Relaxed point defects in TaAg3Po4 (P-43m)

Each is one defect in a periodic cell, named by the atoms that it adds and removes. Nearby atoms may have rearranged, and its site needn't be the most stable one. Unless it was free, the lattice is the bulk crystal's, which may come from another functional.

One interstitial H atom (Ag18HPo24Ta6, charge +1), loosely relaxed in r2SCAN+rVV10:
49
Lattice="6.4516 -6.4516 6.4516 6.4516 -6.4516 -6.4516 6.4516 12.9031 0" pbc="T T T"
Ag 9.682 0.023 -6.447
Po 11.22 4.814 -4.857
Po 7.893 -4.681 -4.715
Ag 6.434 -0.054 -3.268
Ag 12.865 -0.008 -3.227
Ag 12.881 6.347 -3.213
Po 4.784 1.568 -1.672
Po 11.263 -4.833 -1.643
Po 8.097 -1.612 -1.637
Po 14.493 -1.632 -1.628
Po 11.228 1.61 -1.629
Po 8.079 4.823 -1.615
Po 14.525 4.769 -1.616
Po 11.281 8.03 -1.635
Po 1.619 -1.562 -1.516
Ag 12.922 -9.643 -0.2
Ta 12.91 -6.452 -0.051
Ag 6.497 -3.272 -0.064
Ag 6.393 3.209 -0.075
Ag 9.687 -6.491 -0.03
Ag 12.867 -3.226 -0.009
Ta 6.437 -0.019 -0.035
Ag 9.658 0.001 0.034
Ta 12.863 -0.001 -0.004
Ag 16.055 0.003 0.005
Ta 19.263 0.001 0.007
Ag 12.849 3.205 -0.016
Ag 9.673 6.436 0.026
Ta 12.912 6.424 0
Ta 6.445 6.451 -0.01
Ag 6.446 9.649 0.034
Ag 3.199 0.041 0.116
Po 11.311 -8.149 1.546
H 3.213 1.178 1.469
Po 8.114 -4.842 1.595
Po 14.492 -4.833 1.604
Po 4.843 -1.712 1.578
Po 11.26 -1.634 1.632
Po 8.014 1.636 1.585
Po 14.483 1.634 1.622
Po 4.817 4.815 1.594
Po 11.294 4.828 1.648
Po 8.07 8.059 1.641
Ag 6.495 -6.437 3.213
Ag 6.4 -0.011 3.176
Ag 12.894 -0.018 3.232
Po 8.129 -1.565 4.746
Po 11.283 1.639 4.821
Po 11.236 8.027 4.804

One interstitial H atom (Ag18HPo24Ta6, charge -1), loosely relaxed in r2SCAN+rVV10:
49
Lattice="6.4516 -6.4516 6.4516 6.4516 -6.4516 -6.4516 6.4516 12.9031 0" pbc="T T T"
Ag 9.649 0.035 -6.381
Po 8.061 -4.861 -4.857
Po 11.258 4.85 -4.819
Po 7.998 1.58 -4.73
Ag 12.877 0.017 -3.205
Ag 12.874 6.477 -3.198
Ag 6.559 -0.12 -2.851
Po 8.4 -1.939 -1.913
Po 4.779 1.673 -1.714
Po 8.101 4.901 -1.655
Po 8.069 -8.045 -1.593
Po 11.293 -4.857 -1.587
Po 4.886 -4.731 -1.564
Po 14.486 -1.631 -1.585
Po 11.188 1.568 -1.579
Po 17.705 1.645 -1.604
Ag 6.566 -2.881 -0.091
Ag 9.344 -0.104 -0.088
Ag 6.528 3.236 -0.073
Ta 12.899 -6.457 0.044
Ta 6.434 -6.42 0.008
Ag 3.21 -0.047 -0.033
Ta 12.862 0.018 0.007
Ag 16.091 0.018 0.012
Ta 19.326 0.001 -0.01
Ag 12.841 3.233 -0.048
Ta 6.454 6.475 -0.016
Ag 9.689 6.526 -0.014
Ag 6.423 9.691 0.004
Ag 12.854 -9.659 0.05
Ag 9.674 -6.449 0.079
Ag 12.874 -3.234 0.076
Ta 6.28 0.174 0.181
H 5.276 1.174 1.2
Po 8.004 -4.762 1.583
Po 11.205 -1.556 1.584
Po 14.486 1.666 1.614
Po 4.878 4.818 1.578
Po 11.244 4.845 1.607
Po 8.052 8.095 1.634
Po 11.319 -8.015 1.721
Po 4.784 -1.713 1.678
Po 8.165 1.672 1.679
Ag 6.416 -6.417 3.204
Ag 12.859 0.024 3.209
Ag 6.484 -0.03 3.272
Po 11.24 1.633 4.849
Po 14.477 4.831 4.803
Po 8.09 -1.643 4.896

One interstitial H atom (Ag18HPo24Ta6, atomic moments summing to 0.6 μB), relaxed in r2SCAN+rVV10:
49
Lattice="6.4516 -6.4516 6.4516 6.4516 -6.4516 -6.4516 6.4516 12.9031 0" pbc="T T T"
Ag 9.654 0.023 -6.404
Ta 12.89 6.462 -6.44
Po 8.084 -4.834 -4.824
Po 11.258 -1.615 -4.8
Po 11.275 4.839 -4.811
Ag 6.446 -6.437 -3.205
Ag 12.891 0.006 -3.197
Ag 6.475 -0.021 -3.144
Po 8.121 -1.688 -1.679
Po 4.796 1.672 -1.708
Po 11.262 -11.261 -1.591
Po 11.264 -4.835 -1.637
Po 14.513 -1.609 -1.577
Po 11.254 1.633 -1.595
Po 8.045 4.833 -1.587
Po 14.508 4.84 -1.582
Po 11.256 8.091 -1.604
Ag 12.891 -9.668 0.037
Ag 9.667 -6.433 0.026
Ta 12.879 -6.435 0.012
Ag 6.449 -3.165 -0.033
Ag 12.854 -3.215 0.002
Ag 3.224 0.015 -0.035
Ag 9.595 -0.026 -0.04
Ta 12.877 0.019 0.023
Ag 16.115 0.02 0.039
Ag 6.422 3.219 0.03
Ag 12.882 3.23 0.026
Ta 6.426 6.462 0.026
Ag 9.659 6.458 0.016
Ta 12.876 6.472 0.017
Ag 6.444 9.689 0.014
Ta 6.38 0.096 0.06
H 5.357 1.177 1.054
Po 11.273 -8.05 1.648
Po 8.044 -4.794 1.617
Po 14.479 -4.806 1.64
Po 4.806 -1.644 1.633
Po 11.236 -1.601 1.62
Po 8.154 1.653 1.641
Po 11.262 4.844 1.641
Po 8.059 8.08 1.641
Po 14.5 1.629 1.658
Ag 6.432 -6.422 3.236
Ag 6.484 0 3.231
Ag 12.866 -0.003 3.251
Po 14.504 4.838 4.832
Po 8.071 -1.618 4.874
Po 11.255 1.634 4.862
